Relaxed structures: Sb(0001) on Al2O3(0001) (corundum structure)

The metal film is strained to fit the substrate, and the learned potential PET-MAD placed it. DFT then relaxed the substrate's upper half and the film's two nearest planes, with the rest of the film rigid.

The substrate's slab alone (56 Al and 84 O atoms), relaxed in r2SCAN+rVV10:
140
Lattice="-11.8803 4.1154 0 2.3761 -12.3463 0 0 0 30.3862" pbc="T T F"
Al -2.378 -9.605 5.5
Al -9.506 -5.489 5.5
Al -4.754 -5.489 5.5
Al -0.002 -5.489 5.5
Al -7.13 -1.374 5.5
Al -2.378 -1.374 5.5
Al -9.506 2.741 5.5
O 1.5 -11.04 5.658
O -0.698 -9.644 5.659
O -7.935 -8.13 5.658
O -3.183 -8.13 5.658
O -5.628 -6.924 5.658
O -0.876 -6.924 5.658
O -7.827 -5.529 5.659
O -3.074 -5.529 5.659
O -10.311 -4.015 5.658
O -5.559 -4.015 5.658
O -0.807 -4.015 5.658
O -8.004 -2.809 5.658
O -3.252 -2.809 5.658
O -10.203 -1.413 5.659
O -5.45 -1.413 5.659
O -0.698 -1.413 5.659
O -7.935 0.101 5.658
O -3.183 0.101 5.658
O -10.38 1.307 5.658
O -5.628 1.307 5.658
O -7.827 2.702 5.659
Al -4.754 -8.233 6.536
Al -0.002 -8.233 6.536
Al -7.13 -4.117 6.536
Al -2.378 -4.117 6.536
Al -9.506 -0.002 6.536
Al -4.754 -0.002 6.536
Al -0.002 -0.002 6.536
Al -0.002 -10.976 6.803
Al -7.13 -6.861 6.803
Al -2.378 -6.861 6.803
Al -9.506 -2.745 6.803
Al -4.754 -2.745 6.803
Al -0.002 -2.745 6.803
Al -7.13 1.37 6.803
O -4.011 -9.51 7.804
O 0.741 -9.51 7.804
O -6.231 -8.235 7.804
O -1.479 -8.235 7.804
O -8.77 -6.95 7.804
O -4.017 -6.95 7.804
O 0.735 -6.95 7.804
O -6.387 -5.394 7.804
O -1.635 -5.394 7.804
O -8.607 -4.12 7.804
O -3.855 -4.12 7.804
O -6.394 -2.835 7.804
O -1.641 -2.835 7.804
O -8.763 -1.279 7.804
O -4.011 -1.279 7.804
O -10.983 -0.004 7.804
O -6.231 -0.005 7.804
O -1.479 -0.004 7.804
O -8.77 1.281 7.804
O -4.017 1.281 7.804
O -11.139 2.836 7.804
Al -2.376 -9.603 8.661
Al -9.504 -5.487 8.661
Al -4.752 -5.487 8.661
Al 0 -5.487 8.661
Al -7.128 -1.372 8.661
Al -2.376 -1.372 8.661
Al -9.504 2.744 8.661
Al -4.753 -8.231 9.115
Al 0 -8.231 9.115
Al -7.129 -4.116 9.115
Al -2.377 -4.116 9.115
Al -9.505 0 9.115
Al -4.753 -0.001 9.115
Al 0 -0.001 9.115
O 1.641 -10.887 9.988
O -0.898 -9.598 9.988
O -7.873 -8.326 9.988
O -3.121 -8.326 9.988
O -5.487 -6.771 9.988
O -0.735 -6.771 9.988
O -8.026 -5.482 9.988
O -3.274 -5.482 9.988
O -10.249 -4.21 9.988
O -5.497 -4.21 9.988
O -0.745 -4.21 9.988
O -7.863 -2.656 9.988
O -3.111 -2.656 9.988
O -10.402 -1.367 9.988
O -5.65 -1.367 9.988
O -0.898 -1.367 9.988
O -7.873 -0.095 9.988
O -3.121 -0.095 9.988
O -10.239 1.46 9.988
O -5.487 1.46 9.988
O -8.026 2.749 9.988
Al -0.001 -10.975 10.989
Al -7.129 -6.86 10.989
Al -2.377 -6.86 10.989
Al -9.505 -2.744 10.989
Al -4.753 -2.744 10.989
Al -0.001 -2.744 10.989
Al -7.129 1.371 10.989
Al -2.377 -9.604 11.26
Al -9.505 -5.488 11.26
Al -4.753 -5.488 11.26
Al -0.001 -5.488 11.26
Al -7.129 -1.373 11.26
Al -2.377 -1.373 11.26
Al -9.505 2.743 11.26
O -1.502 -10.912 12.133
O -3.948 -9.707 12.133
O 0.804 -9.707 12.133
O -6.434 -8.191 12.133
O -1.681 -8.191 12.133
O -8.63 -6.797 12.133
O -3.878 -6.797 12.133
O 0.874 -6.797 12.133
O -6.324 -5.592 12.133
O -1.572 -5.592 12.133
O -8.81 -4.076 12.133
O -4.058 -4.076 12.133
O 0.695 -4.076 12.133
O -6.254 -2.681 12.133
O -1.502 -2.681 12.133
O -8.7 -1.476 12.133
O -3.948 -1.476 12.133
O -6.434 0.039 12.133
O -1.681 0.039 12.133
O -8.63 1.434 12.133
O -11.076 2.639 12.133
Al -4.753 -8.232 12.28
Al -0.001 -8.232 12.28
Al -7.129 -4.116 12.28
Al -2.377 -4.116 12.28
Al -9.505 -0.001 12.28
Al -4.753 -0.001 12.28
Al -0.001 -0.001 12.28

The strained film alone (54 Sb atoms), relaxed in r2SCAN+rVV10:
54
Lattice="-11.8803 4.1154 0 2.3761 -12.3463 0 0 0 30.3862" pbc="T T F"
Sb -1.394 -10.149 14.241
Sb -5.354 -8.777 14.241
Sb -9.314 -7.405 14.241
Sb -2.186 -6.033 14.241
Sb -6.146 -4.661 14.241
Sb -10.106 -3.29 14.241
Sb -2.978 -1.918 14.241
Sb -6.938 -0.546 14.241
Sb -10.898 0.826 14.241
Sb 0.982 -9.691 15.8
Sb -2.978 -8.319 15.8
Sb -6.938 -6.947 15.8
Sb 0.19 -5.575 15.8
Sb -3.77 -4.204 15.8
Sb -7.73 -2.832 15.8
Sb -0.602 -1.46 15.8
Sb -4.562 -0.088 15.8
Sb -8.522 1.284 15.8
Sb -0.602 -7.861 18.24
Sb -4.562 -6.489 18.24
Sb -8.522 -5.117 18.24
Sb -1.394 -3.745 18.24
Sb -5.354 -2.373 18.24
Sb -9.314 -1.002 18.24
Sb -2.186 0.37 18.24
Sb -6.146 1.742 18.24
Sb -10.106 3.114 18.24
Sb -1.394 -10.147 19.75
Sb -5.354 -8.775 19.75
Sb -9.314 -7.403 19.75
Sb -2.186 -6.032 19.75
Sb -6.146 -4.66 19.75
Sb -10.106 -3.288 19.75
Sb -2.978 -1.916 19.75
Sb -6.938 -0.544 19.75
Sb -10.898 0.828 19.75
Sb 0.982 -9.69 22.021
Sb -2.978 -8.318 22.021
Sb -6.938 -6.946 22.021
Sb 0.19 -5.574 22.021
Sb -3.77 -4.202 22.021
Sb -7.73 -2.831 22.021
Sb -0.602 -1.459 22.021
Sb -4.562 -0.087 22.021
Sb -8.522 1.285 22.021
Sb -0.602 -7.861 23.532
Sb -4.562 -6.489 23.532
Sb -8.522 -5.117 23.532
Sb -1.394 -3.745 23.532
Sb -5.354 -2.373 23.532
Sb -9.314 -1.002 23.532
Sb -2.186 0.37 23.532
Sb -6.146 1.742 23.532
Sb -10.106 3.114 23.532
